Relaxed structures: BaTiO3/BaZr0.25Ti0.75O3 on SmScO3(001)

Each layer is strained to the substrate's lattice, and an alloy is one ordered cell. In a superlattice, the layers' middles were held while the interfaces relaxed.

Bulk BaTiO3, strained in its (001) plane, started from a⁻a⁻c⁻ tilts (BaTiO3), relaxed in r2SCAN:
{"group": "C2/c", "cell": {"a": 9.785, "b": 5.639, "c": 5.639, "beta": 125.18}, "sites": [["Ba", "4e", 0, 0.25, 0.25], ["O", "4e", 0, 0.2504, 0.75], ["O", "8f", 0.2498, 0.0003, 0.7496], ["Ti", "4c", 0.25, 0.25, 0]]}

Bulk BaZr0.25Ti0.75O3, strained in its (001) plane, started from a⁻a⁻c⁻ tilts (BaZr0.25Ti0.75O3), relaxed in r2SCAN:
{"group": "P4/m", "cell": {"a": 5.639, "c": 8.18}, "sites": [["Ba", "4i", 0, 0.5, 0.2556], ["O", "2g", 0, 0, 0.2591], ["O", "2h", 0.5, 0.5, 0.2543], ["O", "4j", 0.2583, 0.2585, 0], ["O", "4k", 0.25, 0.75, 0.5], ["Ti", "1b", 0, 0, 0.5], ["Ti", "1c", 0.5, 0.5, 0], ["Ti", "1d", 0.5, 0.5, 0.5], ["Zr", "1a", 0, 0, 0]]}

A superlattice of the two layers (24 Ba, 72 O, 21 Ti and 3 Zr atoms), relaxed in r2SCAN:
120
Lattice="5.639 0 0 0 5.639 0 -0.0003 0.0003 48.5769" pbc="T T T"
Ti 0.098 0 0.022
O 5.615 0 1.943
Ba 0.033 2.821 1.974
O 2.791 2.819 2.012
Ba 2.853 5.638 1.976
Ti 2.924 2.819 3.949
Ti 0.099 0 4.023
O 1.35 1.384 3.985
O 4.181 1.425 3.984
O 4.18 4.215 3.984
O 1.35 4.254 3.985
O 5.626 0 5.985
Ba 0.015 2.82 6.001
O 2.806 2.819 6.011
Ba 2.837 5.638 6.001
Ti 0 0 7.997
O 1.41 1.41 7.996
O 4.23 1.41 7.997
Ti 2.82 2.82 7.997
O 1.409 4.229 7.996
O 4.229 4.229 7.997
O 0 0 9.996
Ba 2.819 0 9.996
Ba 0 2.819 9.996
O 2.819 2.819 9.996
Ti 0 0 11.995
O 1.41 1.41 11.995
O 4.23 1.41 11.994
Ti 2.82 2.82 11.995
O 1.409 4.229 11.995
O 4.229 4.229 11.994
O 0 0 13.994
Ba 2.82 0 13.994
Ba 0 2.82 13.994
O 2.82 2.82 13.994
Ti 0.095 0 15.969
O 1.353 1.386 15.993
O 4.182 1.424 15.994
Ti 2.92 2.819 16.018
O 4.182 4.215 15.994
O 1.353 4.252 15.993
O 5.612 0 18.003
Ba 0.032 2.82 17.987
O 2.792 2.819 17.968
Ba 2.853 5.638 17.986
Ti 0.097 0 19.942
O 1.361 1.39 19.992
O 4.181 1.429 19.993
Ti 2.916 2.819 20.044
O 1.36 4.248 19.992
O 4.18 4.211 19.993
Ba 2.835 0 21.98
O 5.617 0 21.963
Ba 0.022 2.82 21.98
O 2.804 2.82 21.975
Zr 0.005 0 24.035
O 1.455 1.457 24.076
O 4.179 1.458 24.075
Ti 2.826 2.819 24.133
O 1.455 4.182 24.076
O 4.179 4.181 24.075
Ba 2.837 0 26.137
Ba 0.017 2.82 26.138
O 2.808 2.82 26.117
O 5.615 0 26.19
Ti 0.101 0 28.128
O 1.365 1.396 28.145
O 4.175 1.432 28.146
O 1.364 4.243 28.145
O 4.175 4.207 28.146
Ti 2.915 2.82 28.17
Ba 2.836 0 30.143
O 5.617 0 30.11
Ba 0.019 2.82 30.143
O 2.806 2.82 30.15
Zr 0 0 32.216
O 1.457 1.458 32.216
O 4.181 1.457 32.216
Ti 2.819 2.82 32.216
O 1.457 4.182 32.216
O 4.182 4.182 32.216
O 0 0 34.335
Ba 2.819 0 34.307
Ba 0 2.82 34.307
O 2.819 2.82 34.297
Ti 0 0 36.306
O 1.409 1.41 36.306
O 4.229 1.41 36.306
Ti 2.819 2.82 36.306
O 1.409 4.23 36.306
O 4.229 4.23 36.306
O 0 0 38.277
Ba 2.819 0 38.305
Ba 0 2.82 38.305
O 2.819 2.82 38.316
Ti 2.823 2.82 40.339
Zr 0.002 0 40.432
O 1.46 1.461 40.392
O 4.177 1.461 40.39
O 1.46 4.178 40.392
O 4.177 4.178 40.39
Ba 2.834 0 42.502
O 5.619 0 42.51
Ba 0.021 2.82 42.501
O 2.807 2.82 42.508
Ti 2.913 2.82 44.43
O 1.362 1.395 44.503
O 4.174 1.432 44.501
O 1.362 4.244 44.503
O 4.174 4.209 44.501
Ti 0.097 0 44.57
O 5.612 0.001 46.485
Ba 0.031 2.821 46.524
Ba 2.853 5.638 46.527
O 2.794 2.82 46.564
O 1.354 1.388 48.536
O 4.178 1.429 48.537
Ti 2.919 2.819 48.477
O 4.178 4.213 48.537
O 1.354 4.25 48.536
